Relaxed surfaces of NiTiWO6 (P42nm)

Miller indices refer to the conventional cell with roughly a = 4.7 Å, c = 9.0 Å. A slab's termination, or an adsorbate's site, needn't be the most stable one. Unless it was free, the lattice is the bulk crystal's, which may come from another functional.

A (110) slab (12 Ni, 72 O, 12 Ti and 12 W atoms), relaxed in r2SCAN+U:
108
Lattice="8.8969 0 0 0 13.1485 0 0 0 24.0316" pbc="T T F"
O 1.501 3.287 6.183
O 4.467 3.287 6.185
O 1.5 9.861 6.179
O 4.463 9.861 6.182
O 7.319 3.286 6.271
O 7.317 9.86 6.273
Ti 2.821 3.284 7.225
Ti 2.815 9.859 7.227
O 0.03 1.203 7.329
O 2.795 1.235 7.27
O 5.979 1.268 7.314
W 5.886 3.289 7.334
O 2.796 5.336 7.275
O 5.981 5.306 7.315
O 0.031 5.369 7.33
O 0.03 7.777 7.327
O 2.795 7.809 7.27
O 5.979 7.844 7.315
W 5.88 9.864 7.329
O 0.031 11.943 7.328
O 2.796 11.909 7.275
O 5.979 11.879 7.315
Ni 4.426 0 7.489
Ni 8.887 3.286 7.476
Ni 4.426 6.574 7.489
Ni 8.886 9.86 7.475
Ti 7.325 0.002 7.594
Ti 7.324 6.578 7.594
W 1.449 6.571 7.666
W 1.449 13.146 7.665
O 4.568 3.286 8.745
O 4.571 9.86 8.745
O 7.283 3.286 8.841
O 7.286 9.861 8.843
O 1.605 3.284 8.865
O 1.604 9.858 8.864
O 1.491 0 9.45
O 7.342 0 9.421
O 7.342 6.575 9.421
O 4.475 0 9.508
O 1.492 6.575 9.45
O 4.476 6.573 9.508
Ti 3.045 0 10.762
W 5.916 0 10.763
Ni 8.862 0.002 10.762
O 2.866 1.896 10.764
O 6.024 1.861 10.763
O 0.056 2.035 10.763
W 1.512 3.29 10.762
Ni 4.496 3.286 10.762
Ti 7.43 3.284 10.767
O 0.056 4.54 10.762
O 2.863 4.678 10.763
O 6.024 4.711 10.763
Ti 3.045 6.582 10.763
W 5.916 6.571 10.762
Ni 8.863 6.573 10.763
O 6.024 8.435 10.764
O 2.866 8.471 10.762
O 0.054 8.608 10.763
W 1.502 9.865 10.765
Ni 4.494 9.86 10.765
Ti 7.421 9.858 10.757
O 0.055 11.116 10.762
O 2.863 11.252 10.761
O 6.024 11.286 10.763
O 4.475 6.574 12.017
O 4.475 13.147 12.017
O 1.492 -0.001 12.075
O 7.342 0.001 12.104
O 1.492 6.574 12.075
O 7.343 6.574 12.105
O 1.604 3.284 12.662
O 7.286 3.287 12.682
O 1.606 9.859 12.659
O 7.284 9.861 12.686
O 4.57 3.287 12.781
O 4.567 9.862 12.783
Ti 7.325 0.005 13.932
W 1.45 6.571 13.86
Ti 7.326 6.578 13.931
W 1.45 13.144 13.859
Ni 4.427 0 14.037
Ni 4.427 6.574 14.037
Ni 8.887 3.285 14.05
Ni 8.888 9.86 14.051
O 0.032 1.203 14.198
O 5.979 1.27 14.209
W 5.882 3.291 14.195
O 5.98 5.305 14.21
O 0.032 5.369 14.197
O 0.031 7.778 14.196
O 5.981 7.843 14.212
W 5.89 9.865 14.192
O 0.032 11.942 14.195
O 2.797 11.91 14.25
O 5.983 11.88 14.213
O 2.796 1.235 14.255
Ti 2.817 3.284 14.3
O 2.797 5.335 14.251
O 2.796 7.809 14.253
Ti 2.825 9.858 14.3
O 1.5 3.287 15.346
O 4.465 3.287 15.343
O 7.318 3.285 15.253
O 1.503 9.861 15.341
O 4.468 9.861 15.341
O 7.32 9.86 15.257

A (110) slab with H added as an adsorbate (1 H, 12 Ni, 72 O, 12 Ti and 12 W atoms, net moment 1 μB), relaxed in r2SCAN+U with the first 36 atoms held:
109
Lattice="8.8969 0 0 0 13.1485 0 0 0 24.0316" pbc="T T F"
O 1.501 3.287 6.183
O 4.467 3.287 6.185
O 1.5 9.861 6.179
O 4.463 9.861 6.182
O 7.319 3.286 6.271
O 7.317 9.86 6.273
Ti 2.821 3.284 7.225
Ti 2.815 9.859 7.227
O 0.03 1.203 7.329
O 2.795 1.235 7.27
O 5.979 1.268 7.314
W 5.886 3.289 7.334
O 2.796 5.336 7.275
O 5.981 5.306 7.315
O 0.031 5.369 7.33
O 0.03 7.777 7.327
O 2.795 7.809 7.27
O 5.979 7.844 7.315
W 5.88 9.864 7.329
O 0.031 11.943 7.328
O 2.796 11.909 7.275
O 5.979 11.879 7.315
Ni 4.426 0 7.489
Ni 8.887 3.286 7.476
Ni 4.426 6.574 7.489
Ni 8.886 9.86 7.475
Ti 7.325 0.002 7.594
Ti 7.324 6.578 7.594
W 1.449 6.571 7.666
W 1.449 13.146 7.665
O 4.568 3.286 8.745
O 4.571 9.86 8.745
O 7.283 3.286 8.841
O 7.286 9.861 8.843
O 1.605 3.284 8.865
O 1.604 9.858 8.864
O 7.334 0.029 9.424
O 7.393 6.549 9.402
O 1.499 6.565 9.449
O 1.496 0.012 9.451
O 4.484 0.03 9.518
O 4.404 6.542 9.462
Ti 7.43 3.301 10.646
Ni 8.874 6.561 10.746
Ni 8.864 0.007 10.767
O 2.864 1.902 10.796
O 6.039 1.888 10.819
O 0.04 2.037 10.77
W 1.53 3.29 10.773
Ni 4.49 3.282 10.787
O 0.049 4.521 10.769
O 2.859 4.639 10.802
O 6.026 4.672 10.824
Ti 3.098 6.597 10.761
W 5.903 6.571 10.765
O 6.012 8.431 10.768
O 2.866 8.495 10.771
O 0.056 8.613 10.766
Ti 7.421 9.838 10.751
W 1.497 9.856 10.76
Ni 4.492 9.863 10.762
O 0.052 11.118 10.756
O 2.87 11.266 10.756
O 6.025 11.301 10.756
Ti 3.046 13.127 10.768
W 5.923 13.147 10.775
O 4.48 0.003 12.024
O 1.492 0.01 12.088
O 1.488 6.557 12.083
O 4.408 6.561 12.069
O 7.424 6.574 12.113
O 7.348 13.142 12.114
O 1.564 3.274 12.715
O 1.604 9.884 12.661
O 7.278 9.877 12.683
O 7.361 3.283 12.77
O 4.566 9.885 12.783
O 4.518 3.26 12.945
W 1.453 0.006 13.873
W 1.462 6.569 13.859
Ti 7.358 6.61 13.893
Ti 7.322 13.124 13.944
Ni 4.436 0.023 14.039
Ni 4.437 6.559 14.023
Ni 8.887 9.87 14.041
W 6.07 3.318 14.062
O 6.011 1.288 14.196
Ni 0.013 3.285 14.195
O 6.012 5.283 14.183
O 0.044 7.783 14.185
O 5.974 7.844 14.204
W 5.882 9.843 14.189
O 5.972 11.888 14.231
O 0.035 11.951 14.204
O 0.035 1.212 14.252
O 2.795 1.246 14.275
Ti 2.785 3.292 14.29
O 2.798 5.324 14.274
O 0.042 5.366 14.251
O 2.797 7.809 14.258
Ti 2.82 9.86 14.295
O 2.799 11.926 14.266
O 7.319 9.871 15.249
O 1.5 9.868 15.34
O 4.464 9.862 15.341
O 1.544 3.281 15.441
O 4.465 3.286 15.415
O 7.197 3.264 15.448
H 4.602 3.278 16.365

A (110) slab with H added as an adsorbate (1 H, 12 Ni, 72 O, 12 Ti and 12 W atoms, net moment 1 μB), relaxed in r2SCAN+U with the first 36 atoms held:
109
Lattice="8.8969 0 0 0 13.1485 0 0 0 24.0316" pbc="T T F"
O 1.501 3.287 6.183
O 4.467 3.287 6.185
O 1.5 9.861 6.179
O 4.463 9.861 6.182
O 7.319 3.286 6.271
O 7.317 9.86 6.273
Ti 2.821 3.284 7.225
Ti 2.815 9.859 7.227
O 0.03 1.203 7.329
O 2.795 1.235 7.27
O 5.979 1.268 7.314
W 5.886 3.289 7.334
O 2.796 5.336 7.275
O 5.981 5.306 7.315
O 0.031 5.369 7.33
O 0.03 7.777 7.327
O 2.795 7.809 7.27
O 5.979 7.844 7.315
W 5.88 9.864 7.329
O 0.031 11.943 7.328
O 2.796 11.909 7.275
O 5.979 11.879 7.315
Ni 4.426 0 7.489
Ni 8.887 3.286 7.476
Ni 4.426 6.574 7.489
Ni 8.886 9.86 7.475
Ti 7.325 0.002 7.594
Ti 7.324 6.578 7.594
W 1.449 6.571 7.666
W 1.449 13.146 7.665
O 4.568 3.286 8.745
O 4.571 9.86 8.745
O 7.283 3.286 8.841
O 7.286 9.861 8.843
O 1.605 3.284 8.865
O 1.604 9.858 8.864
O 1.498 0.008 9.45
O 7.341 0.01 9.421
O 1.498 6.561 9.45
O 7.339 6.564 9.421
O 4.495 6.577 9.509
O 4.501 13.14 9.51
W 1.452 3.271 10.742
Ti 7.417 3.299 10.694
Ti 7.489 9.867 10.746
Ni 8.868 0 10.768
Ti 3.06 0.067 10.759
O 2.926 1.877 10.769
O 6.014 1.866 10.801
O 8.856 2.005 10.787
Ni 4.483 3.283 10.76
O 8.856 4.566 10.795
O 2.92 4.687 10.776
O 6.012 4.708 10.806
Ti 3.054 6.49 10.761
W 5.916 6.591 10.769
Ni 8.865 6.581 10.767
O 6.043 8.436 10.769
O 2.868 8.472 10.77
O 0.07 8.609 10.772
W 1.581 9.854 10.764
Ni 4.519 9.862 10.766
O 0.071 11.11 10.778
O 2.868 11.244 10.774
O 6.048 11.29 10.777
W 5.923 13.141 10.772
O 4.492 6.585 12.032
O 4.493 13.139 12.034
O 1.507 0.014 12.09
O 7.357 0.002 12.13
O 1.503 6.567 12.089
O 7.352 6.584 12.124
O 1.606 3.275 12.677
O 1.614 9.852 12.692
O 7.289 9.853 12.7
O 4.47 3.266 12.83
O 7.254 3.278 12.799
O 4.582 9.858 12.785
W 1.479 6.542 13.865
Ti 7.357 6.613 13.933
W 1.481 13.146 13.865
Ti 7.355 13.121 13.939
Ni 4.461 0.023 14.048
Ti 3.066 3.281 14.048
Ni 4.462 6.548 14.045
Ni 0.01 9.852 14.042
Ni 0.069 3.28 14.102
O 2.829 1.273 14.244
O 0.064 5.349 14.23
O 2.845 5.285 14.189
O 0.059 7.759 14.2
O 5.99 7.831 14.234
W 5.907 9.865 14.187
O 0.06 11.946 14.187
O 5.992 11.886 14.231
O 0.073 1.204 14.277
O 6.038 1.279 14.274
W 6.082 3.291 14.286
O 6.042 5.285 14.266
O 2.813 7.771 14.303
Ti 2.83 9.843 14.298
O 2.821 11.932 14.289
O 4.515 3.28 15.296
O 4.481 9.855 15.336
O 7.337 9.857 15.259
O 1.586 3.342 15.39
O 1.52 9.862 15.356
O 7.388 3.273 15.457
H 1.493 2.738 16.13

A (110) slab with H added as an adsorbate (1 H, 12 Ni, 72 O, 12 Ti and 12 W atoms, net moment 1 μB), relaxed in r2SCAN+U with the first 36 atoms held:
109
Lattice="8.8969 0 0 0 13.1485 0 0 0 24.0316" pbc="T T F"
O 1.501 3.287 6.183
O 4.467 3.287 6.185
O 1.5 9.861 6.179
O 4.463 9.861 6.182
O 7.319 3.286 6.271
O 7.317 9.86 6.273
Ti 2.821 3.284 7.225
Ti 2.815 9.859 7.227
O 0.03 1.203 7.329
O 2.795 1.235 7.27
O 5.979 1.268 7.314
W 5.886 3.289 7.334
O 2.796 5.336 7.275
O 5.981 5.306 7.315
O 0.031 5.369 7.33
O 0.03 7.777 7.327
O 2.795 7.809 7.27
O 5.979 7.844 7.315
W 5.88 9.864 7.329
O 0.031 11.943 7.328
O 2.796 11.909 7.275
O 5.979 11.879 7.315
Ni 4.426 0 7.489
Ni 8.887 3.286 7.476
Ni 4.426 6.574 7.489
Ni 8.886 9.86 7.475
Ti 7.325 0.002 7.594
Ti 7.324 6.578 7.594
W 1.449 6.571 7.666
W 1.449 13.146 7.665
O 4.568 3.286 8.745
O 4.571 9.86 8.745
O 7.283 3.286 8.841
O 7.286 9.861 8.843
O 1.605 3.284 8.865
O 1.604 9.858 8.864
O 7.336 0.013 9.423
O 1.498 6.566 9.448
O 7.397 6.559 9.406
O 1.493 0.003 9.451
O 4.476 0.012 9.514
O 4.403 6.551 9.454
Ni 4.489 3.284 10.701
Ti 7.424 3.329 10.685
W 5.895 6.589 10.737
Ni 8.876 6.552 10.743
Ti 7.42 9.873 10.744
W 5.914 0.011 10.766
Ni 8.861 0 10.764
O 2.86 1.891 10.774
O 6.036 1.879 10.78
O 0.041 2.033 10.774
W 1.527 3.261 10.775
O 0.049 4.518 10.781
O 2.857 4.637 10.787
O 6.021 4.686 10.789
Ti 3.099 6.561 10.766
O 6.008 8.438 10.764
O 2.864 8.489 10.771
O 0.055 8.606 10.765
W 1.498 9.819 10.758
Ni 4.493 9.865 10.762
O 0.048 11.112 10.764
O 2.868 11.258 10.763
O 6.025 11.3 10.762
Ti 3.041 13.103 10.767
O 4.478 0.013 12.028
O 1.49 0.013 12.088
O 7.34 0.007 12.111
O 1.492 6.561 12.082
O 4.399 6.552 12.073
O 7.415 6.57 12.101
O 1.586 3.262 12.712
O 4.559 3.251 12.75
O 1.602 9.875 12.663
O 7.269 9.862 12.688
O 7.287 3.274 12.789
O 4.561 9.875 12.784
W 1.455 6.567 13.855
Ti 7.355 6.582 13.874
W 1.447 13.145 13.87
Ti 7.316 13.128 13.932
W 5.826 3.314 14.033
Ni 4.424 6.56 14.047
Ni 8.882 9.864 14.037
Ni 4.432 0.014 14.052
Ni 8.884 3.28 14.119
O 6.006 1.308 14.231
O 5.987 5.256 14.185
O 0.032 5.363 14.215
O 0.031 7.774 14.18
O 5.973 7.827 14.215
W 5.887 9.823 14.186
O 0.024 11.941 14.182
O 5.974 11.889 14.225
O 0.029 1.195 14.267
O 2.791 1.242 14.284
O 2.783 5.315 14.284
O 2.789 7.804 14.271
Ti 2.819 9.857 14.292
O 2.794 11.922 14.266
Ti 2.754 3.279 14.368
O 4.47 3.273 15.292
O 1.497 9.87 15.335
O 4.463 9.86 15.336
O 7.316 9.871 15.256
O 7.325 3.326 15.411
O 1.471 3.27 15.455
H 7.381 2.829 16.229

A (110) slab with H added as an adsorbate (1 H, 12 Ni, 72 O, 12 Ti and 12 W atoms, net moment 1 μB), relaxed in r2SCAN+U with the first 36 atoms held:
109
Lattice="8.8969 0 0 0 13.1485 0 0 0 24.0316" pbc="T T F"
O 1.501 3.287 6.183
O 4.467 3.287 6.185
O 1.5 9.861 6.179
O 4.463 9.861 6.182
O 7.319 3.286 6.271
O 7.317 9.86 6.273
Ti 2.821 3.284 7.225
Ti 2.815 9.859 7.227
O 0.03 1.203 7.329
O 2.795 1.235 7.27
O 5.979 1.268 7.314
W 5.886 3.289 7.334
O 2.796 5.336 7.275
O 5.981 5.306 7.315
O 0.031 5.369 7.33
O 0.03 7.777 7.327
O 2.795 7.809 7.27
O 5.979 7.844 7.315
W 5.88 9.864 7.329
O 0.031 11.943 7.328
O 2.796 11.909 7.275
O 5.979 11.879 7.315
Ni 4.426 0 7.489
Ni 8.887 3.286 7.476
Ni 4.426 6.574 7.489
Ni 8.886 9.86 7.475
Ti 7.325 0.002 7.594
Ti 7.324 6.578 7.594
W 1.449 6.571 7.666
W 1.449 13.146 7.665
O 4.568 3.286 8.745
O 4.571 9.86 8.745
O 7.283 3.286 8.841
O 7.286 9.861 8.843
O 1.605 3.284 8.865
O 1.604 9.858 8.864
O 1.498 0.004 9.447
O 7.399 0.015 9.406
O 7.338 6.554 9.424
O 4.409 0.014 9.453
O 1.492 6.566 9.451
O 4.484 6.554 9.514
Ni 8.879 0.009 10.744
W 1.51 3.282 10.747
Ti 7.401 3.268 10.694
Ti 7.428 9.873 10.743
W 5.899 13.144 10.741
O 2.847 1.927 10.778
O 6.014 1.887 10.792
O 0.04 2.051 10.779
Ni 4.48 3.285 10.757
O 0.033 4.534 10.781
O 2.848 4.678 10.777
O 6.028 4.694 10.795
Ti 3.048 6.589 10.762
W 5.922 6.573 10.773
Ni 8.863 6.568 10.766
O 6.028 8.424 10.762
O 2.871 8.455 10.755
O 0.053 8.605 10.761
W 1.509 9.871 10.759
Ni 4.497 9.855 10.763
O 0.063 11.108 10.772
O 2.865 11.227 10.771
O 6.016 11.286 10.771
Ti 3.105 13.138 10.763
O 4.481 6.565 12.026
O 1.499 0.011 12.082
O 4.402 0.015 12.074
O 7.422 0.013 12.106
O 1.495 6.57 12.085
O 7.347 6.573 12.115
O 1.596 3.292 12.695
O 1.618 9.83 12.667
O 7.283 9.846 12.687
O 4.454 3.281 12.82
O 7.264 3.286 12.778
O 4.568 9.838 12.786
W 1.47 6.536 13.866
Ti 7.338 6.619 13.94
W 1.482 13.141 13.854
Ti 7.372 13.133 13.881
Ni 4.457 0.025 14.044
Ni 4.456 6.544 14.048
Ni 0.004 9.844 14.036
Ni 0.067 3.282 14.106
Ti 3.055 3.274 14.057
O 6.033 1.288 14.242
O 0.059 5.349 14.234
O 2.837 5.286 14.196
O 6.038 5.283 14.249
O 0.053 7.759 14.194
O 5.984 7.833 14.22
W 5.899 9.899 14.183
O 0.062 11.94 14.167
O 5.992 11.883 14.205
O 0.07 1.203 14.263
O 2.816 1.276 14.26
W 6.073 3.272 14.269
O 2.807 7.768 14.298
Ti 2.835 9.838 14.294
O 2.815 11.922 14.282
O 7.331 9.841 15.249
O 4.518 3.283 15.29
O 1.513 9.854 15.337
O 4.478 9.855 15.337
O 1.577 3.35 15.406
O 7.377 3.28 15.441
H 1.501 2.72 16.125

A (110) slab (12 Ni, 72 O, 12 Ti and 12 W atoms), relaxed in r2SCAN+U with the first 36 atoms held:
108
Lattice="8.8969 0 0 0 13.1485 0 0 0 24.0316" pbc="T T F"
O 1.501 3.287 6.183
O 4.467 3.287 6.185
O 1.5 9.861 6.179
O 4.463 9.861 6.182
O 7.319 3.286 6.271
O 7.317 9.86 6.273
Ti 2.821 3.284 7.225
Ti 2.815 9.859 7.227
O 0.03 1.203 7.329
O 2.795 1.235 7.27
O 5.979 1.268 7.314
W 5.886 3.289 7.334
O 2.796 5.336 7.275
O 5.981 5.306 7.315
O 0.031 5.369 7.33
O 0.03 7.777 7.327
O 2.795 7.809 7.27
O 5.979 7.844 7.315
W 5.88 9.864 7.329
O 0.031 11.943 7.328
O 2.796 11.909 7.275
O 5.979 11.879 7.315
Ni 4.426 0 7.489
Ni 8.887 3.286 7.476
Ni 4.426 6.574 7.489
Ni 8.886 9.86 7.475
Ti 7.325 0.002 7.594
Ti 7.324 6.578 7.594
W 1.449 6.571 7.666
W 1.449 13.146 7.665
O 4.568 3.286 8.745
O 4.571 9.86 8.745
O 7.283 3.286 8.841
O 7.286 9.861 8.843
O 1.605 3.284 8.865
O 1.604 9.858 8.864
O 1.498 0.001 9.449
O 7.395 0.013 9.404
O 7.337 6.558 9.425
O 4.41 0.016 9.463
O 1.491 6.57 9.451
O 4.488 6.559 9.516
Ni 8.877 0.001 10.747
Ti 7.398 3.272 10.687
Ti 7.438 9.874 10.743
O 2.849 1.922 10.773
O 6.02 1.887 10.801
O 0.038 2.046 10.777
W 1.501 3.274 10.753
Ni 4.48 3.287 10.754
O 0.031 4.534 10.772
O 2.854 4.681 10.76
O 6.033 4.697 10.793
Ti 3.049 6.567 10.761
W 5.922 6.578 10.777
Ni 8.865 6.565 10.769
O 6.029 8.426 10.768
O 2.867 8.453 10.76
O 0.055 8.602 10.766
W 1.521 9.862 10.759
Ni 4.5 9.856 10.763
O 0.064 11.103 10.773
O 2.866 11.228 10.772
O 6.017 11.286 10.777
Ti 3.105 13.141 10.759
W 5.904 13.142 10.765
O 4.48 6.557 12.032
O 1.497 0.007 12.093
O 4.409 0.021 12.08
O 7.427 0.007 12.117
O 1.501 6.557 12.098
O 7.349 6.572 12.12
O 1.607 3.306 12.669
O 1.618 9.838 12.671
O 7.287 9.85 12.689
O 4.465 3.304 12.806
O 7.282 3.297 12.781
O 4.57 9.845 12.784
W 1.476 0.002 13.864
W 1.463 6.554 13.877
Ti 7.328 6.617 13.945
Ti 7.373 13.141 13.893
Ni 4.455 0.039 14.044
Ni 0.008 9.853 14.038
Ni 0.091 3.291 14.105
Ti 3.087 3.277 14.07
Ni 4.447 6.539 14.06
O 0.059 1.221 14.235
O 6.03 1.297 14.234
O 0.053 5.353 14.246
O 0.055 7.763 14.2
O 5.98 7.834 14.219
W 5.903 9.906 14.182
O 5.99 11.889 14.206
O 0.062 11.954 14.196
O 2.791 1.308 14.275
W 6.09 3.276 14.262
O 2.798 5.271 14.284
O 6.029 5.289 14.251
O 2.817 7.766 14.289
Ti 2.845 9.855 14.289
O 2.821 11.941 14.284
O 7.334 9.842 15.248
O 4.53 3.288 15.286
O 1.522 9.857 15.33
O 4.481 9.857 15.334
O 1.547 3.31 15.352
O 7.385 3.292 15.436
